Relaxed structures from a DFT study of the etch step (*O)3SiF + CHF3(g) → (*O)2SiF2 + *OCHF2 (CHF3 breaking the Si-O back bond) on α-cristobalite SiO2(101) with 4.9 single silanols per nm²

They can include metastable forms, forms that only their symmetry keeps from distorting, and reference structures, such as a clean host or a free molecule. Many lattices were held, and may come from another functional. Learned potentials proposed many of the starting structures, and made any amorphous part.

A slab (1 C, 4 F, 16 H, 63 O and 32 Si atoms), relaxed in r2SCAN+rVV10 with the first 40 atoms held:
116
Lattice="12.8567 0 0 -2.0524 12.6918 0 0 0 22.5" pbc="T T F"
H 7.08 2.814 6
H 3.353 5.987 6
H -0.375 9.16 6
H 8.755 12.333 6
H 1.73 0.184 6.474
H 10.859 3.357 6.474
H 7.132 6.53 6.474
H 3.405 9.703 6.474
O 5.86 1.102 7.332
O 2.133 4.275 7.332
O 11.262 7.448 7.332
O 7.535 10.621 7.332
Si 6.589 2.542 7.355
Si 2.862 5.715 7.355
Si -0.866 8.888 7.355
Si 8.264 12.061 7.355
Si 2.254 0.295 7.843
O 9.267 0.518 7.774
Si 11.383 3.467 7.843
O 5.539 3.691 7.774
Si 7.656 6.64 7.843
O 1.812 6.864 7.774
Si 3.929 9.813 7.843
O 10.941 10.037 7.774
O 0 2.816 7.898
O 9.129 5.989 7.898
O 5.402 9.162 7.898
O 1.675 12.335 7.898
Si 5.232 0.017 8.345
O 2.383 1.84 8.29
Si 1.505 3.19 8.345
O 11.512 5.013 8.29
Si 10.634 6.363 8.345
O 7.785 8.186 8.29
Si 6.907 9.536 8.345
O 4.058 11.358 8.29
O 7.806 2.577 8.414
O 4.078 5.75 8.414
O 0.351 8.923 8.414
O 9.481 12.096 8.414
Si 9.109 1.719 8.849
Si 10.778 11.238 8.847
O 10.408 2.679 8.865
Si 5.377 4.893 8.85
O 6.681 5.848 8.867
Si 1.648 8.065 8.852
O 2.954 9.019 8.867
O -0.772 12.19 8.867
O 5.25 0.633 9.84
O 1.552 3.847 9.815
O 10.652 7.004 9.826
O 6.932 10.167 9.831
O 8.946 1.126 10.344
O 5.185 4.31 10.345
O 1.438 7.493 10.348
O 10.554 10.657 10.334
O 0.162 2.129 11.208
Si 4.638 0.392 11.314
Si 0.906 3.566 11.261
O 9.231 5.365 11.293
Si 10.026 6.777 11.294
O 5.501 8.521 11.292
Si 6.317 9.92 11.298
O 1.824 11.657 11.331
O -0.14 4.741 11.615
O 3.624 1.594 11.675
O 9.021 7.984 11.653
O 5.306 11.131 11.66
Si -1.742 10.84 11.839
Si 9.485 1.36 11.855
Si 5.708 4.506 11.864
Si 1.963 7.645 11.872
O 3.444 7.021 12.02
O -0.282 10.16 11.961
O 10.951 0.732 12.086
O 7.175 3.86 12.063
O 9.597 2.929 12.201
O -1.57 12.401 12.222
Si 12.503 1.086 12.344
O 5.837 6.067 12.257
O 2.085 9.198 12.319
O 5.833 0.426 12.407
O 2.074 3.597 12.378
Si 8.709 4.269 12.364
O 11.218 6.773 12.385
Si 4.971 7.423 12.364
O 7.487 9.94 12.406
Si 1.227 10.57 12.369
O 8.44 0.607 12.837
Si 3.392 2.756 12.784
O 4.684 3.731 12.849
Si -0.35 5.873 12.759
O 0.948 6.84 12.839
Si 8.822 9.111 12.809
O 10.097 10.104 12.849
Si 5.126 12.306 12.751
O -0.136 1.764 13.809
O 1.339 11.269 13.831
O 8.788 4.832 13.884
O 5.203 7.97 13.878
H 4.862 8.837 14.12
H 0.76 1.709 14.173
O 3.022 2.132 14.237
H 9.658 5.051 14.241
O -0.703 5.171 14.181
F 4.956 11.626 14.168
H -0.367 4.28 14.334
O 8.677 8.471 14.283
H 7.847 8.027 14.488
H 1.101 10.757 14.607
H 3.71 1.647 14.705
H 6.957 3.458 14.821
F 5.939 1.729 15.045
C 6.429 2.876 15.578
F 5.393 3.556 16.083
F 7.246 2.539 16.58

A slab (1 C, 4 F, 16 H, 63 O and 32 Si atoms), relaxed in r2SCAN+rVV10 with the first 40 atoms held:
116
Lattice="12.8567 0 0 -2.0524 12.6918 0 0 0 22.5" pbc="T T F"
H 7.08 2.814 6
H 3.353 5.987 6
H -0.375 9.16 6
H 8.755 12.333 6
H 1.73 0.184 6.474
H 10.859 3.357 6.474
H 7.132 6.53 6.474
H 3.405 9.703 6.474
O 5.86 1.102 7.332
O 2.133 4.275 7.332
O 11.262 7.448 7.332
O 7.535 10.621 7.332
Si 6.589 2.542 7.355
Si 2.862 5.715 7.355
Si -0.866 8.888 7.355
Si 8.264 12.061 7.355
Si 2.254 0.295 7.843
O 9.267 0.518 7.774
Si 11.383 3.467 7.843
O 5.539 3.691 7.774
Si 7.656 6.64 7.843
O 1.812 6.864 7.774
Si 3.929 9.813 7.843
O 10.941 10.037 7.774
O 0 2.816 7.898
O 9.129 5.989 7.898
O 5.402 9.162 7.898
O 1.675 12.335 7.898
Si 5.232 0.017 8.345
O 2.383 1.84 8.29
Si 1.505 3.19 8.345
O 11.512 5.013 8.29
Si 10.634 6.363 8.345
O 7.785 8.186 8.29
Si 6.907 9.536 8.345
O 4.058 11.358 8.29
O 7.806 2.577 8.414
O 4.078 5.75 8.414
O 0.351 8.923 8.414
O 9.481 12.096 8.414
Si 10.772 11.239 8.848
Si 9.104 1.717 8.851
O 10.41 2.667 8.86
Si 5.375 4.891 8.851
O 6.678 5.848 8.863
Si 1.646 8.059 8.852
O 2.95 9.019 8.869
O -0.77 12.182 8.866
O 1.603 3.905 9.783
O 10.709 7.051 9.801
O 6.931 10.145 9.844
O 5.254 0.571 9.875
O 5.19 4.29 10.34
O 1.428 7.439 10.328
O 10.472 10.71 10.341
O 8.939 1.15 10.367
O 0.333 2.13 11.148
Si 0.989 3.604 11.232
O 9.058 5.605 11.189
Si 4.572 0.314 11.317
Si 10.034 6.888 11.25
O 5.466 8.535 11.331
Si 6.325 9.909 11.317
O 1.683 11.618 11.272
O -0.13 4.704 11.59
O 9.158 8.182 11.604
O 3.632 1.575 11.664
O 5.389 11.184 11.684
Si 9.613 1.606 11.761
O 9.78 3.209 11.847
Si 11.042 10.893 11.841
Si 5.744 4.489 11.851
Si 1.912 7.607 11.863
O -0.412 10.106 11.906
O 11.039 0.901 11.999
O 7.234 3.886 12.008
O 3.41 7.04 12.042
Si 8.746 4.407 12.224
O 5.818 6.058 12.224
O -1.532 12.441 12.211
Si 12.6 1.156 12.299
O 2.163 3.672 12.341
O 1.92 9.161 12.28
Si 1.084 10.534 12.322
O 11.185 6.711 12.369
Si 4.947 7.406 12.382
O 5.666 0.184 12.527
O 7.45 9.909 12.463
Si -0.379 5.819 12.738
Si 3.43 2.757 12.758
O 4.754 3.675 12.843
O 0.918 6.78 12.835
Si 8.839 9.18 12.841
O 10.021 10.277 12.922
O 8.634 1.159 13
Si 4.579 11.672 12.973
F 3.758 10.41 13.496
O -0.06 1.872 13.751
O 8.933 4.856 13.769
O 1.12 11.279 13.771
O 5.19 7.894 13.911
H 0.838 1.836 14.119
O -0.75 5.091 14.144
H 9.817 5.118 14.064
O 2.994 2.117 14.192
H 4.725 8.689 14.192
C 8.972 1.544 14.278
H 9.597 2.443 14.313
H -0.435 4.186 14.264
O 8.753 8.437 14.268
F 5.395 11.975 14.27
H 3.499 1.362 14.513
H 7.94 7.967 14.482
H 0.956 10.749 14.555
F 9.635 0.546 14.909
F 7.837 1.792 14.963

A slab (1 C, 4 F, 16 H, 63 O and 32 Si atoms), relaxed in r2SCAN+rVV10 with the first 40 atoms held:
116
Lattice="12.8567 0 0 -2.0524 12.6918 0 0 0 22.5" pbc="T T F"
H 7.08 2.814 6
H 3.353 5.987 6
H -0.375 9.16 6
H 8.755 12.333 6
H 1.73 0.184 6.474
H 10.859 3.357 6.474
H 7.132 6.53 6.474
H 3.405 9.703 6.474
O 5.86 1.102 7.332
O 2.133 4.275 7.332
O 11.262 7.448 7.332
O 7.535 10.621 7.332
Si 6.589 2.542 7.355
Si 2.862 5.715 7.355
Si -0.866 8.888 7.355
Si 8.264 12.061 7.355
Si 2.254 0.295 7.843
O 9.267 0.518 7.774
Si 11.383 3.467 7.843
O 5.539 3.691 7.774
Si 7.656 6.64 7.843
O 1.812 6.864 7.774
Si 3.929 9.813 7.843
O 10.941 10.037 7.774
O 0 2.816 7.898
O 9.129 5.989 7.898
O 5.402 9.162 7.898
O 1.675 12.335 7.898
Si 5.232 0.017 8.345
O 2.383 1.84 8.29
Si 1.505 3.19 8.345
O 11.512 5.013 8.29
Si 10.634 6.363 8.345
O 7.785 8.186 8.29
Si 6.907 9.536 8.345
O 4.058 11.358 8.29
O 7.806 2.577 8.414
O 4.078 5.75 8.414
O 0.351 8.923 8.414
O 9.481 12.096 8.414
Si 9.109 1.722 8.849
Si 10.776 11.237 8.85
O 10.409 2.678 8.865
Si 5.378 4.89 8.853
O 6.679 5.848 8.865
Si 1.651 8.066 8.858
O 2.954 9.022 8.866
O -0.773 12.188 8.868
O 5.262 0.635 9.836
O 1.532 3.835 9.822
O 10.669 7.012 9.818
O 6.905 10.175 9.829
O 5.191 4.292 10.343
O 10.531 10.661 10.338
O 8.938 1.149 10.35
O 1.464 7.518 10.368
O 0.126 2.132 11.234
O 9.186 5.348 11.202
Si 4.595 0.395 11.281
Si 0.873 3.57 11.266
Si 9.985 6.758 11.251
O 5.474 8.519 11.279
Si 6.265 9.931 11.288
O 1.752 11.673 11.27
O 3.579 1.607 11.602
O -0.171 4.754 11.606
O 8.969 7.965 11.582
O 5.256 11.144 11.652
Si 9.437 1.385 11.874
Si 5.673 4.507 11.877
Si 1.927 7.692 11.914
Si 11.05 10.836 11.86
O -0.338 10.184 12.004
O 10.897 0.758 12.133
O 7.15 3.902 12.121
O 3.404 7.088 12.142
O 9.555 2.952 12.239
O 5.785 6.076 12.227
O -1.653 12.394 12.26
O 5.755 0.419 12.413
Si 12.454 1.1 12.376
O 2.038 3.608 12.39
Si 8.691 4.312 12.353
O 11.138 6.756 12.384
Si 4.954 7.45 12.391
O 2.022 9.251 12.355
O 7.444 9.957 12.392
Si 1.172 10.625 12.363
Si 3.352 2.734 12.748
Si -0.403 5.887 12.745
Si 8.747 9.07 12.749
Si 5.065 12.316 12.745
O 8.37 0.628 12.824
O 4.631 3.72 12.834
O 0.872 6.874 12.828
O 10.027 10.056 12.843
O -0.164 1.78 13.836
O 8.913 5.014 13.808
O 1.304 11.408 13.784
O 5.165 8.068 13.876
H 0.748 1.754 14.164
O 2.996 2.004 14.161
H 9.815 4.962 14.16
O -0.771 5.177 14.164
H 6.076 8.183 14.184
O 8.397 8.328 14.154
F 4.894 11.662 14.173
H 3.385 1.134 14.311
H 8.712 7.423 14.274
H -0.365 4.325 14.36
H 1.268 10.899 14.603
H 3.587 9.554 14.899
F 2.451 7.91 15.12
C 2.979 9.024 15.632
F 1.934 9.809 16.039
F 3.682 8.709 16.717

A slab (1 C, 4 F, 16 H, 63 O and 32 Si atoms), relaxed in r2SCAN+rVV10 with the first 40 atoms held:
116
Lattice="12.8567 0 0 -2.0524 12.6918 0 0 0 22.5" pbc="T T F"
H 7.08 2.814 6
H 3.353 5.987 6
H -0.375 9.16 6
H 8.755 12.333 6
H 1.73 0.184 6.474
H 10.859 3.357 6.474
H 7.132 6.53 6.474
H 3.405 9.703 6.474
O 5.86 1.102 7.332
O 2.133 4.275 7.332
O 11.262 7.448 7.332
O 7.535 10.621 7.332
Si 6.589 2.542 7.355
Si 2.862 5.715 7.355
Si -0.866 8.888 7.355
Si 8.264 12.061 7.355
Si 2.254 0.295 7.843
O 9.267 0.518 7.774
Si 11.383 3.467 7.843
O 5.539 3.691 7.774
Si 7.656 6.64 7.843
O 1.812 6.864 7.774
Si 3.929 9.813 7.843
O 10.941 10.037 7.774
O 0 2.816 7.898
O 9.129 5.989 7.898
O 5.402 9.162 7.898
O 1.675 12.335 7.898
Si 5.232 0.017 8.345
O 2.383 1.84 8.29
Si 1.505 3.19 8.345
O 11.512 5.013 8.29
Si 10.634 6.363 8.345
O 7.785 8.186 8.29
Si 6.907 9.536 8.345
O 4.058 11.358 8.29
O 7.806 2.577 8.414
O 4.078 5.75 8.414
O 0.351 8.923 8.414
O 9.481 12.096 8.414
Si 9.109 1.721 8.847
Si 5.379 4.893 8.849
O 10.409 2.679 8.865
O 6.681 5.848 8.865
Si 1.649 8.064 8.853
O 2.953 9.02 8.867
Si 10.778 11.237 8.852
O -0.773 12.19 8.867
O 5.239 0.632 9.841
O 1.538 3.84 9.819
O 10.674 7.021 9.815
O 6.912 10.168 9.831
O 8.943 1.144 10.348
O 5.2 4.302 10.343
O 1.442 7.482 10.346
O 10.552 10.661 10.342
O 0.144 2.133 11.235
O 9.204 5.366 11.205
Si 4.604 0.408 11.308
Si 0.886 3.573 11.264
Si 10.004 6.775 11.255
O 5.48 8.538 11.31
Si 6.284 9.941 11.298
O 1.768 11.685 11.326
O -0.164 4.752 11.605
O 8.989 7.978 11.599
O 5.289 11.168 11.65
O 3.599 1.623 11.655
Si 9.461 1.388 11.863
Si 5.699 4.534 11.866
Si 1.943 7.655 11.877
Si 11.084 10.838 11.863
O -0.306 10.186 12.008
O 10.918 0.755 12.117
O 7.173 3.909 12.11
O 3.416 7.03 12.065
O 9.582 2.959 12.213
O 5.821 6.098 12.223
Si 8.719 4.316 12.34
O 2.062 9.214 12.29
O -1.624 12.398 12.258
O 5.795 0.451 12.409
Si 12.474 1.097 12.374
O 2.054 3.625 12.381
O 11.162 6.764 12.384
Si 4.941 7.448 12.392
O 7.467 9.97 12.398
Si 1.214 10.585 12.383
Si -0.386 5.884 12.745
Si 5.093 12.33 12.748
O 8.39 0.658 12.832
Si 3.373 2.778 12.774
O 4.674 3.743 12.839
O 0.9 6.862 12.831
Si 8.771 9.087 12.764
O 10.055 10.069 12.845
O -0.157 1.778 13.835
O 8.92 4.979 13.815
O 5.033 8.035 13.894
O 1.363 11.249 13.857
H 6.791 2.623 14.06
H 0.734 1.701 14.205
O 3.013 2.151 14.227
H 9.818 4.928 14.177
O -0.757 5.178 14.165
O 8.435 8.364 14.177
F 4.933 11.687 14.177
H 8.741 7.459 14.307
H 5.903 8.236 14.257
H -0.343 4.331 14.366
H 1.674 10.693 14.576
H 3.696 1.658 14.695
C 6.632 2.529 15.135
F 5.701 1.57 15.38
F 6.187 3.672 15.663
F 7.753 2.171 15.764

A slab (1 C, 4 F, 16 H, 63 O and 32 Si atoms), relaxed in r2SCAN+rVV10 with the first 40 atoms held:
116
Lattice="12.8567 0 0 -2.0524 12.6918 0 0 0 22.5" pbc="T T F"
H 7.08 2.814 6
H 3.353 5.987 6
H -0.375 9.16 6
H 8.755 12.333 6
H 1.73 0.184 6.474
H 10.859 3.357 6.474
H 7.132 6.53 6.474
H 3.405 9.703 6.474
O 5.86 1.102 7.332
O 2.133 4.275 7.332
O 11.262 7.448 7.332
O 7.535 10.621 7.332
Si 6.589 2.542 7.355
Si 2.862 5.715 7.355
Si -0.866 8.888 7.355
Si 8.264 12.061 7.355
Si 2.254 0.295 7.843
O 9.267 0.518 7.774
Si 11.383 3.467 7.843
O 5.539 3.691 7.774
Si 7.656 6.64 7.843
O 1.812 6.864 7.774
Si 3.929 9.813 7.843
O 10.941 10.037 7.774
O 0 2.816 7.898
O 9.129 5.989 7.898
O 5.402 9.162 7.898
O 1.675 12.335 7.898
Si 5.232 0.017 8.345
O 2.383 1.84 8.29
Si 1.505 3.19 8.345
O 11.512 5.013 8.29
Si 10.634 6.363 8.345
O 7.785 8.186 8.29
Si 6.907 9.536 8.345
O 4.058 11.358 8.29
O 7.806 2.577 8.414
O 4.078 5.75 8.414
O 0.351 8.923 8.414
O 9.481 12.096 8.414
Si 9.11 1.723 8.847
O 10.41 2.678 8.865
Si 5.378 4.892 8.854
O 6.68 5.848 8.865
Si 1.649 8.064 8.855
O 2.953 9.02 8.867
Si 10.777 11.238 8.85
O -0.772 12.189 8.867
O 5.256 0.627 9.841
O 1.538 3.833 9.822
O 10.674 7.015 9.817
O 6.904 10.164 9.835
O 8.943 1.152 10.348
O 5.194 4.303 10.347
O 10.54 10.67 10.343
O 1.439 7.497 10.353
O 0.129 2.126 11.223
O 9.197 5.347 11.198
Si 4.598 0.395 11.293
Si 0.878 3.564 11.264
Si 9.995 6.756 11.25
O 5.479 8.518 11.309
Si 6.269 9.927 11.299
O 1.756 11.673 11.302
O 3.587 1.609 11.617
O -0.169 4.746 11.601
O 8.977 7.963 11.581
O 5.266 11.146 11.659
Si 9.444 1.392 11.869
Si 5.682 4.518 11.879
Si 1.925 7.664 11.891
Si 11.059 10.841 11.867
O -0.332 10.185 12.012
O 10.902 0.754 12.135
O 7.158 3.906 12.112
O 3.399 7.046 12.082
O 9.565 2.956 12.238
O 5.793 6.083 12.247
O 2.027 9.221 12.323
O -1.648 12.398 12.277
O 5.765 0.423 12.42
Si 12.461 1.105 12.375
O 2.04 3.603 12.39
Si 8.698 4.315 12.35
O 11.15 6.754 12.382
Si 4.931 7.442 12.403
O 7.454 9.958 12.402
Si 1.187 10.598 12.371
Si -0.398 5.874 12.745
O 8.385 0.624 12.819
Si 3.361 2.744 12.756
O 4.64 3.729 12.834
O 0.882 6.859 12.834
Si 8.759 9.061 12.753
O 10.027 10.065 12.841
Si 5.073 12.317 12.751
O -0.172 1.811 13.824
O 8.916 5.02 13.804
O 1.332 11.329 13.82
O 5.032 8.046 13.898
H 8.087 11.821 14.108
H 0.713 1.719 14.208
O 3.013 2.039 14.181
H 9.812 4.955 14.168
O -0.763 5.155 14.16
O 8.435 8.332 14.164
F 4.936 11.682 14.186
H -0.396 4.278 14.324
H 8.702 7.411 14.271
H 5.902 8.241 14.265
H 3.497 1.235 14.404
H 1.356 10.776 14.605
C 8.299 12.016 15.161
F 9.61 11.861 15.415
F 10.009 0.578 15.488
F 7.619 11.174 15.948

A slab (1 C, 4 F, 16 H, 63 O and 32 Si atoms), relaxed in r2SCAN+rVV10 with the first 40 atoms held:
116
Lattice="12.8567 0 0 -2.0524 12.6918 0 0 0 22.5" pbc="T T F"
H 7.08 2.814 6
H 3.353 5.987 6
H -0.375 9.16 6
H 8.755 12.333 6
H 1.73 0.184 6.474
H 10.859 3.357 6.474
H 7.132 6.53 6.474
H 3.405 9.703 6.474
O 5.86 1.102 7.332
O 2.133 4.275 7.332
O 11.262 7.448 7.332
O 7.535 10.621 7.332
Si 6.589 2.542 7.355
Si 2.862 5.715 7.355
Si -0.866 8.888 7.355
Si 8.264 12.061 7.355
Si 2.254 0.295 7.843
O 9.267 0.518 7.774
Si 11.383 3.467 7.843
O 5.539 3.691 7.774
Si 7.656 6.64 7.843
O 1.812 6.864 7.774
Si 3.929 9.813 7.843
O 10.941 10.037 7.774
O 0 2.816 7.898
O 9.129 5.989 7.898
O 5.402 9.162 7.898
O 1.675 12.335 7.898
Si 5.232 0.017 8.345
O 2.383 1.84 8.29
Si 1.505 3.19 8.345
O 11.512 5.013 8.29
Si 10.634 6.363 8.345
O 7.785 8.186 8.29
Si 6.907 9.536 8.345
O 4.058 11.358 8.29
O 7.806 2.577 8.414
O 4.078 5.75 8.414
O 0.351 8.923 8.414
O 9.481 12.096 8.414
Si 9.109 1.72 8.848
Si 5.377 4.893 8.85
Si 10.778 11.238 8.847
O 10.408 2.678 8.865
O 6.68 5.848 8.867
Si 1.648 8.065 8.852
O 2.953 9.019 8.867
O -0.771 12.19 8.867
O 5.247 0.631 9.842
O 1.55 3.849 9.813
O 10.652 7.009 9.824
O 6.933 10.161 9.833
O 8.946 1.128 10.344
O 5.184 4.307 10.344
O 1.435 7.493 10.348
O 10.554 10.659 10.334
O 0.167 2.126 11.207
Si 4.641 0.391 11.319
Si 0.904 3.566 11.258
O 9.227 5.365 11.275
Si 10.022 6.777 11.289
O 5.494 8.522 11.303
Si 6.319 9.915 11.3
O 1.84 11.649 11.343
O -0.147 4.735 11.613
O 3.617 1.583 11.684
O 9.016 7.982 11.652
O 5.311 11.134 11.653
Si -1.741 10.841 11.84
Si 9.487 1.366 11.854
Si 5.708 4.505 11.863
Si 1.958 7.638 11.873
O 3.438 7.014 12.018
O -0.28 10.164 11.96
O 10.951 0.735 12.085
O 7.178 3.86 12.058
O 9.597 2.934 12.201
O -1.571 12.402 12.226
Si 12.505 1.087 12.345
O 5.833 6.065 12.252
O 2.081 9.19 12.326
O 5.843 0.439 12.407
O 2.076 3.603 12.37
Si 8.713 4.278 12.36
O 11.212 6.768 12.382
Si 4.963 7.418 12.369
O 7.486 9.937 12.411
Si 1.228 10.566 12.376
Si 5.132 12.305 12.744
O 8.438 0.616 12.837
Si 3.386 2.756 12.784
O 4.691 3.714 12.844
Si -0.358 5.867 12.757
O 0.941 6.832 12.838
Si 8.824 9.109 12.811
O 10.097 10.104 12.847
O -0.137 1.771 13.808
O 1.337 11.263 13.838
O 8.795 4.851 13.872
O 5.188 7.954 13.886
H 6.871 2.662 14.141
H 4.847 8.817 14.138
H 0.758 1.714 14.176
O 3.01 2.148 14.241
H 9.667 5.032 14.245
O -0.711 5.163 14.178
F 4.963 11.627 14.162
H -0.378 4.272 14.331
O 8.695 8.472 14.286
H 7.903 7.963 14.486
H 1.091 10.754 14.614
H 3.696 1.675 14.725
C 6.623 2.496 15.19
F 5.699 1.5 15.292
F 6.098 3.59 15.744
F 7.691 2.122 15.894

A slab (1 C, 4 F, 16 H, 63 O and 32 Si atoms), relaxed in r2SCAN+rVV10 with the first 40 atoms held:
116
Lattice="12.8567 0 0 -2.0524 12.6918 0 0 0 22.5" pbc="T T F"
H 7.08 2.814 6
H 3.353 5.987 6
H -0.375 9.16 6
H 8.755 12.333 6
H 1.73 0.184 6.474
H 10.859 3.357 6.474
H 7.132 6.53 6.474
H 3.405 9.703 6.474
O 5.86 1.102 7.332
O 2.133 4.275 7.332
O 11.262 7.448 7.332
O 7.535 10.621 7.332
Si 6.589 2.542 7.355
Si 2.862 5.715 7.355
Si -0.866 8.888 7.355
Si 8.264 12.061 7.355
Si 2.254 0.295 7.843
O 9.267 0.518 7.774
Si 11.383 3.467 7.843
O 5.539 3.691 7.774
Si 7.656 6.64 7.843
O 1.812 6.864 7.774
Si 3.929 9.813 7.843
O 10.941 10.037 7.774
O 0 2.816 7.898
O 9.129 5.989 7.898
O 5.402 9.162 7.898
O 1.675 12.335 7.898
Si 5.232 0.017 8.345
O 2.383 1.84 8.29
Si 1.505 3.19 8.345
O 11.512 5.013 8.29
Si 10.634 6.363 8.345
O 7.785 8.186 8.29
Si 6.907 9.536 8.345
O 4.058 11.358 8.29
O 7.806 2.577 8.414
O 4.078 5.75 8.414
O 0.351 8.923 8.414
O 9.481 12.096 8.414
Si 9.105 1.718 8.855
O 10.411 2.667 8.858
Si 5.374 4.891 8.853
O 6.678 5.844 8.861
Si 1.648 8.06 8.857
O 2.952 9.02 8.869
Si 10.77 11.238 8.851
O -0.77 12.18 8.868
O 1.596 3.898 9.787
O 10.738 7.064 9.79
O 6.892 10.159 9.839
O 5.256 0.569 9.874
O 5.174 4.288 10.342
O 1.454 7.453 10.343
O 10.452 10.717 10.346
O 8.96 1.178 10.386
O 9.021 5.63 11.106
O 0.332 2.127 11.175
Si 0.993 3.601 11.241
Si 10.026 6.888 11.214
O 5.591 8.352 11.244
Si 4.571 0.283 11.307
Si 6.272 9.818 11.286
O 1.687 11.586 11.262
O 9.143 8.186 11.544
O -0.12 4.707 11.598
O 3.597 1.518 11.655
O 5.15 10.922 11.678
Si 9.622 1.67 11.78
O 9.8 3.273 11.819
Si 5.733 4.432 11.858
Si 1.916 7.626 11.888
O -0.441 10.118 11.906
Si 11.004 10.887 11.855
O 7.245 3.874 11.968
O 11.025 0.941 12.07
O 3.415 7.072 12.1
Si 8.739 4.449 12.173
O -1.58 12.43 12.246
Si 12.598 1.169 12.34
O 2.187 3.665 12.333
O 5.779 5.974 12.315
O 1.916 9.18 12.304
Si 1.051 10.535 12.335
O 11.157 6.706 12.353
Si 4.973 7.368 12.391
O 7.412 9.947 12.419
O 5.689 0.17 12.503
Si 3.418 2.701 12.748
Si -0.395 5.826 12.737
O 4.774 3.568 12.836
O 0.895 6.797 12.834
Si 8.776 9.16 12.777
O 9.965 10.248 12.919
O 8.597 1.255 12.99
Si 4.506 11.591 12.977
O 8.943 5.045 13.674
F 3.56 10.582 13.744
O -0.017 1.88 13.785
O 5.148 8.048 13.85
O 0.988 11.246 13.803
H 0.898 1.861 14.115
H 9.783 4.837 14.106
O -0.773 5.096 14.14
O 8.472 8.324 14.134
F 5.554 11.875 14.108
O 2.961 2.044 14.172
H 8.822 7.427 14.212
H 6.043 8.112 14.206
C 8.906 1.396 14.31
H -0.451 4.194 14.267
H 3.302 1.166 14.374
H 1.646 10.926 14.426
F 9.851 2.38 14.491
H 9.293 0.485 14.765
F 7.801 1.804 14.965

A slab (1 C, 4 F, 16 H, 63 O and 32 Si atoms), relaxed in r2SCAN+rVV10 with the first 40 atoms held:
116
Lattice="12.8567 0 0 -2.0524 12.6918 0 0 0 22.5" pbc="T T F"
H 7.08 2.814 6
H 3.353 5.987 6
H -0.375 9.16 6
H 8.755 12.333 6
H 1.73 0.184 6.474
H 10.859 3.357 6.474
H 7.132 6.53 6.474
H 3.405 9.703 6.474
O 5.86 1.102 7.332
O 2.133 4.275 7.332
O 11.262 7.448 7.332
O 7.535 10.621 7.332
Si 6.589 2.542 7.355
Si 2.862 5.715 7.355
Si -0.866 8.888 7.355
Si 8.264 12.061 7.355
Si 2.254 0.295 7.843
O 9.267 0.518 7.774
Si 11.383 3.467 7.843
O 5.539 3.691 7.774
Si 7.656 6.64 7.843
O 1.812 6.864 7.774
Si 3.929 9.813 7.843
O 10.941 10.037 7.774
O 0 2.816 7.898
O 9.129 5.989 7.898
O 5.402 9.162 7.898
O 1.675 12.335 7.898
Si 5.232 0.017 8.345
O 2.383 1.84 8.29
Si 1.505 3.19 8.345
O 11.512 5.013 8.29
Si 10.634 6.363 8.345
O 7.785 8.186 8.29
Si 6.907 9.536 8.345
O 4.058 11.358 8.29
O 7.806 2.577 8.414
O 4.078 5.75 8.414
O 0.351 8.923 8.414
O 9.481 12.096 8.414
Si 9.103 1.717 8.853
O 10.411 2.665 8.859
Si 5.375 4.891 8.852
O 6.677 5.847 8.862
Si 1.648 8.058 8.857
O 2.951 9.022 8.869
Si 10.77 11.238 8.852
O -0.77 12.179 8.867
O 1.612 3.92 9.776
O 10.732 7.056 9.794
O 6.894 10.157 9.843
O 5.252 0.574 9.871
O 5.187 4.28 10.339
O 1.461 7.439 10.339
O 10.453 10.722 10.348
O 8.939 1.17 10.38
O 0.421 2.107 11.143
O 9.028 5.609 11.124
Si 1.018 3.605 11.23
Si 10.027 6.873 11.222
Si 4.555 0.304 11.3
O 5.529 8.444 11.299
Si 6.291 9.871 11.31
O 1.683 11.598 11.263
O 3.592 1.552 11.636
O -0.128 4.679 11.587
O 9.148 8.17 11.561
O 5.264 11.061 11.717
Si 9.656 1.639 11.752
O 9.789 3.243 11.822
O 11.088 0.945 11.935
Si 5.74 4.455 11.853
Si 1.914 7.61 11.887
O -0.429 10.109 11.889
Si 11.019 10.881 11.854
O 7.242 3.878 12.004
O 3.412 7.062 12.118
Si 8.747 4.427 12.191
Si 12.64 1.165 12.296
O 2.2 3.702 12.332
O 5.797 6.011 12.259
O 1.909 9.166 12.293
Si 1.06 10.529 12.326
O -1.546 12.42 12.254
O 11.161 6.686 12.357
Si 4.965 7.389 12.408
O 7.441 9.943 12.434
O 5.66 0.209 12.506
Si 3.424 2.727 12.742
Si -0.394 5.798 12.729
O 4.775 3.604 12.84
O 0.894 6.771 12.826
Si 8.798 9.154 12.794
O 9.996 10.232 12.923
O 8.722 1.162 13.021
Si 4.504 11.654 12.988
F 3.585 10.54 13.633
O -0.02 1.905 13.734
O 8.975 4.992 13.7
O 1.009 11.235 13.798
O 5.146 7.993 13.898
H 0.88 1.872 14.099
H 9.857 4.852 14.075
O -0.775 5.057 14.127
O 2.978 2.053 14.161
H -0.481 4.14 14.226
H 8.87 7.441 14.25
H 6.046 8.077 14.238
O 8.496 8.325 14.156
F 5.387 12.006 14.235
H 3.292 1.157 14.331
C 9.196 1.192 14.299
H 1.619 10.863 14.441
F 10.002 0.13 14.542
F 9.978 2.304 14.5
H 8.383 1.211 15.022
